Relaxed point defects in Sc2Fe3Au (R-3m)

Each is one defect in a periodic cell, named by the atoms that it adds and removes. Nearby atoms may have rearranged, and its site needn't be the most stable one. Unless it was free, the lattice is the bulk crystal's, which may come from another functional.

One Sc vacancy (Au8Fe24Sc15, net moment 48.8 μB), relaxed in r2SCAN:
47
Lattice="5.0179 8.6913 0 0 -17.3827 0 0 -28.9711 -8.7203" pbc="T T T"
Sc 0 -43.451 -8.106
Sc 2.504 -39.114 -8.106
Sc 0 -34.765 -8.117
Sc 2.514 -30.422 -8.106
Fe 0 -30.451 -6.592
Fe 1.282 -28.231 -6.592
Fe 3.736 -19.54 -6.592
Fe 1.248 -36.939 -6.54
Fe 2.507 -34.759 -6.54
Fe 1.259 -32.597 -6.54
Fe 3.77 -28.248 -6.54
Fe 2.511 -26.068 -6.54
Fe 1.245 -23.896 -6.539
Fe 3.759 -23.906 -6.54
Fe 0 -21.74 -6.539
Fe 3.773 -15.204 -6.539
Sc 0 -17.383 -4.957
Sc 0 -26.265 -4.901
Sc 2.675 -21.633 -4.901
Sc 2.343 -12.941 -4.901
Au 0 -23.177 -4.371
Au 2.496 -18.824 -4.355
Au 0 -14.5 -4.355
Au 2.522 -10.133 -4.355
Sc 2.471 -24.603 -3.798
Sc 0 -20.324 -3.798
Sc 2.547 -15.912 -3.798
Fe 0 -24.634 -2.188
Fe 1.262 -22.448 -2.188
Fe 2.487 -20.268 -2.181
Fe 1.252 -18.106 -2.181
Fe 3.743 -18.094 -2.181
Fe 0 -15.937 -2.181
Fe 1.255 -13.786 -2.181
Fe 3.756 -13.757 -2.188
Fe 2.531 -11.577 -2.181
Fe 1.275 -9.403 -2.181
Fe 3.766 -9.414 -2.181
Fe 3.763 -5.094 -2.181
Sc 0 -11.588 -0.681
Sc 2.507 -7.241 -0.616
Sc 0 -2.9 -0.616
Sc 2.511 1.45 -0.616
Au 0 -17.383 -0.013
Au 2.504 -13.034 -0.003
Au 0 -8.697 -0.003
Au 2.514 -4.343 -0.003

One Fe vacancy (Au8Fe23Sc16, net moment 44.8 μB), relaxed in r2SCAN:
47
Lattice="5.0179 8.6913 0 0 -17.3827 0 0 -28.9711 -8.7203" pbc="T T T"
Au 0.011 -37.669 -8.718
Au 5.007 -37.669 -8.718
Sc 2.509 -30.431 -8.152
Sc 0.003 -34.771 -8.106
Sc 5.015 -34.771 -8.106
Sc 2.509 -39.092 -8.004
Fe 1.249 -32.598 -6.553
Fe 3.769 -32.598 -6.553
Fe 0 -30.42 -6.54
Fe 1.263 -28.248 -6.538
Fe 3.755 -28.248 -6.538
Fe 2.509 -26.074 -6.54
Fe 1.263 -23.9 -6.542
Fe 3.755 -23.9 -6.542
Fe 0 -21.728 -6.54
Fe 1.249 -19.55 -6.527
Fe 3.769 -19.55 -6.527
Fe 2.509 -17.383 -6.54
Sc 2.509 -13.056 -5.077
Sc 0.003 -17.377 -4.974
Sc 5.015 -17.377 -4.974
Sc 2.509 -21.717 -4.929
Au 2.509 -18.817 -4.353
Au 0.011 -14.479 -4.362
Au 5.007 -14.479 -4.362
Au 2.509 -10.175 -4.314
Sc 0.011 -28.966 -3.807
Sc 2.509 -24.613 -3.753
Sc 2.509 -15.92 -3.767
Sc 5.007 -11.583 -3.807
Fe 1.235 -22.423 -2.182
Fe 1.235 -18.136 -2.178
Fe 0 -15.934 -2.18
Fe 1.252 -9.354 -2.216
Fe 3.766 -9.354 -2.216
Fe 0 -7.243 -2.18
Fe 3.783 -5.041 -2.182
Fe 2.509 -2.897 -2.18
Fe 3.783 -0.754 -2.178
Fe 1.252 -13.823 -2.144
Fe 3.766 -13.823 -2.144
Sc 0.011 -11.594 -0.553
Sc 2.509 -7.257 -0.593
Sc 2.509 1.436 -0.607
Sc 5.007 5.789 -0.553
Au 2.509 -13.002 -0.046
Au 2.509 -4.36 -0.007

One Au vacancy (Au7Fe24Sc16, net moment 47.2 μB), relaxed in r2SCAN:
47
Lattice="5.0179 8.6913 0 0 -17.3827 0 0 -28.9711 -8.7203" pbc="T T T"
Sc 0 -43.447 -8.123
Sc 2.501 -39.116 -8.123
Sc 0 -34.765 -8.108
Sc 2.517 -30.424 -8.123
Fe 0 -30.388 -6.651
Fe 1.227 -28.263 -6.651
Fe 3.791 -19.571 -6.651
Fe 0 -39.102 -6.539
Fe 1.243 -32.576 -6.546
Fe 3.755 -32.597 -6.539
Fe 3.743 -28.245 -6.546
Fe 2.5 -26.092 -6.546
Fe 1.263 -23.906 -6.539
Fe 3.775 -23.885 -6.546
Fe 1.275 -19.554 -6.546
Fe 2.517 -17.401 -6.546
Sc 0 -26.077 -4.985
Sc 2.511 -21.727 -4.985
Sc 0 -17.383 -4.965
Sc 2.507 -13.036 -4.985
Au 0 -23.177 -4.36
Au 2.509 -18.831 -4.36
Au 0 -14.486 -4.36
Au 2.509 -10.14 -4.36
Sc 0 -28.971 -3.755
Sc 2.511 -24.627 -3.735
Sc 0 -20.277 -3.735
Sc 2.507 -15.936 -3.735
Fe 2.5 -20.262 -2.174
Fe 3.743 -18.109 -2.174
Fe 1.243 -13.778 -2.174
Fe 3.755 -13.757 -2.182
Fe 2.517 -11.57 -2.174
Fe 1.275 -9.417 -2.174
Fe 0 -7.252 -2.182
Fe 1.263 -5.065 -2.182
Fe 3.775 -5.086 -2.174
Fe 1.227 -18.091 -2.069
Fe 0 -15.966 -2.069
Fe 3.791 -9.4 -2.069
Sc 0 -11.588 -0.612
Sc 2.501 -7.238 -0.597
Sc 0 -2.906 -0.597
Sc 2.517 1.453 -0.597
Au 0 -8.691 0
Au 2.509 -4.346 0
Au 2.509 4.346 0
